Computed properties of AuGaF5 (P4/n)

This crystal was modelled from AuBF5 (P4/n; itself a constructed crystal) by replacing B by Ga.

Our DFT code relaxed the cell in r2SCAN+D3(BJ), with our DFT code's soft PAW datasets, plane waves to 500 eV, Gaussian smearing of 0.1 eV. That geometry also served for r2SCAN-L (VASP). A copy was also relaxed with the hybrid HSE06+D3(BJ) (our DFT code) and rVV10 (our DFT code).

Computing times, on virtual CPUs of a shared Intel Xeon server
Method | k-points | One run
r2SCAN+D3(BJ) (our DFT code) | 4×4×6 | 70 s on 1 CPU
r2SCAN+D3(BJ) (VASP) | 4×4×6 | not given
rVV10 (our DFT code) | 4×4×6 | 51 s on 1 CPU
r2SCAN-L (VASP) | 4×4×6 | not given
r2SCAN+D3(BJ)-ATM+SOC (our DFT code) | 4×4×6 | 3.2 min on 2 CPUs
HSE06+D3(BJ) (our DFT code) | 4×4×6 | 2 min on 4 CPUs
One run is the wall time to compute the 14-atom cell from scratch, at fixed geometry with those k-points, plus any analysis of its bands, orbitals and charges, which differs between methods.

A machine-learned potential finds that this structure, once disturbed, distorts and gains at least 12 meV per atom. HSE06+D3(BJ) (our DFT code): In tests on layered crystals, this functional made a layer's own lattice about 1% too small, and put the layers about 3% too close. HSE06+D3(BJ) tends to make a metal's bands too wide and its moments too large, so a GGA is often nearer to measurement. r2SCAN-L is an orbital-free form of r2SCAN, which takes the density's Laplacian in place of the kinetic energy density. The density of states is a broadened average over interpolated bands, and can be 20% or more from the value at the Fermi level itself. A review of the runs doubts the band gap and density of states, as a missing or small moment may come from starting with too little spin, or none. A review of the runs doubts the density of states from r2SCAN+D3(BJ) (our DFT code), rVV10 (our DFT code), r2SCAN-L (VASP) and r2SCAN+D3(BJ)-ATM+SOC (our DFT code), as the average over energy may be far from the value at the Fermi level itself, and can even change the other way.

The crystal is tetragonal (P4/n). Its primitive cell in extended XYZ format, in Å:
14
Lattice="6.9838 0 0 0 6.9838 0 0 0 4.0822" pbc="T T T"
Ga 3.492 3.492 0
Ga 0 0 0
F 3.492 0 3.236
F 0 3.492 0.847
F 2.248 2.724 3.062
F 1.244 0.768 1.02
F 0.768 5.74 3.062
F 2.724 4.736 1.02
F 4.736 4.26 3.062
F 5.74 6.216 1.02
F 6.216 1.244 3.062
F 4.26 2.248 1.02
Au 3.492 0 1.199
Au 0 3.492 2.883

Property | r2SCAN+D3(BJ) | HSE06+D3(BJ) | rVV10 | r2SCAN-L
Formation energy (eV/atom) | −1.892 | −1.728 | −1.804 | n/a
Volume per atom (Å³) | 14.22 | 15.07 | 14.72 | n/a
Density of states within 0.4 eV of E_F (states/eV per atom) | 0.14 | 0.09 | 0.25 | 0.19
Highest phonon at Γ (cm⁻¹) | n/a | n/a | 564 | n/a

It has no band gap in r2SCAN+D3(BJ), and the states at the Fermi level are mainly Au d and F p. It has none in HSE06+D3(BJ) either.

At 0 K, rVV10 finds it unstable against strain.